Relaxed point defects in ErY2CuO6 (P-1)

Each is one defect in a periodic cell, named by the atoms that it adds and removes. Nearby atoms may have rearranged, and its site needn't be the most stable one. Unless it was free, the lattice is the bulk crystal's, which may come from another functional.

One O vacancy (Cu8Er8O47Y16, net moment 2 μB), relaxed in r2SCAN:
79
Lattice="-5.5037 -5.2546 -6.7053 5.7972 -5.4939 6.6933 3.2251 -16.4796 20.0752" pbc="T T T"
Cu -2.684 -5.304 -3.336
O -3.346 -6.919 -2.661
Y -1.532 -8.153 -1.814
Y -1.696 -2.811 -1.765
O -1.698 -6.669 -0.149
O -1.28 -9.26 0.201
Er -3.031 -10.467 0.275
Y -1.508 -7.812 1.833
O -3.357 -11.939 1.853
O 0.319 -11.774 1.991
O 0.191 -6.328 2.031
O 0.26 -9.202 2.691
O 0.081 -3.785 2.737
Cu -0.426 -10.818 3.365
Cu 2.96 -5.409 3.402
O -1.096 -12.411 4.028
O 2.267 -7.022 4.089
O -1.153 -9.853 4.752
O 2.381 -9.858 4.756
Y 0.602 -8.405 4.765
O 2.27 -4.459 4.829
Y 0.72 -13.678 4.926
Y -2.839 -13.647 4.928
O 4.008 -6.772 6.544
O 0.633 -12.154 6.587
Er 2.416 -10.766 6.82
O 0.795 -14.945 6.851
O 4.2 -9.443 6.894
O 0.637 -9.171 6.854
Er -1.169 -15.987 6.954
Y 0.731 -13.418 8.508
Y 4.077 -7.985 8.502
O -0.829 -17.451 8.556
O 2.472 -11.914 8.751
O -1.078 -14.733 9.036
O 2.588 -14.713 9.071
O 2.404 -9.382 9.334
Cu -1.676 -16.335 9.992
Cu 1.812 -16.297 9.989
Cu 1.721 -10.938 10.083
Cu 5.259 -10.882 10.136
O 1.067 -12.505 10.814
O 1.155 -17.912 10.948
O 4.688 -12.512 10.862
O 1.096 -15.18 11.349
O 4.471 -9.924 11.516
Y -0.636 -19.2 11.645
Y 2.847 -13.789 11.619
Er 1.11 -16.403 13.227
O 2.767 -12.291 13.239
O 2.976 -17.673 13.27
O 2.832 -14.955 13.543
O -0.492 -20.381 13.568
O 2.862 -20.298 13.558
Er 4.644 -16.241 13.557
Y 2.928 -18.857 15.23
Y 2.805 -13.504 15.199
O 1.279 -22.74 15.352
O 4.72 -17.438 15.444
O 1.114 -17.343 15.367
Y 6.352 -13.662 15.496
O 4.537 -14.924 15.941
O 1.167 -20.142 16.084
Cu 3.924 -16.455 16.756
O 3.433 -23.466 17.464
O 3.286 -18.029 17.484
O 6.699 -15.401 18.033
O 3.342 -20.738 18.084
O 3.183 -15.463 18.086
Y 5.069 -19.35 18.284
O 5.091 -23.233 19.934
O 4.983 -17.895 19.913
Er 3.365 -21.828 20.02
Er 3.268 -16.512 20.043
Er 6.724 -16.532 19.99
O 5.161 -20.517 20.258
Y 5.225 -24.357 21.875
Y 5.067 -19.038 21.903
O 6.833 -20.277 22.789
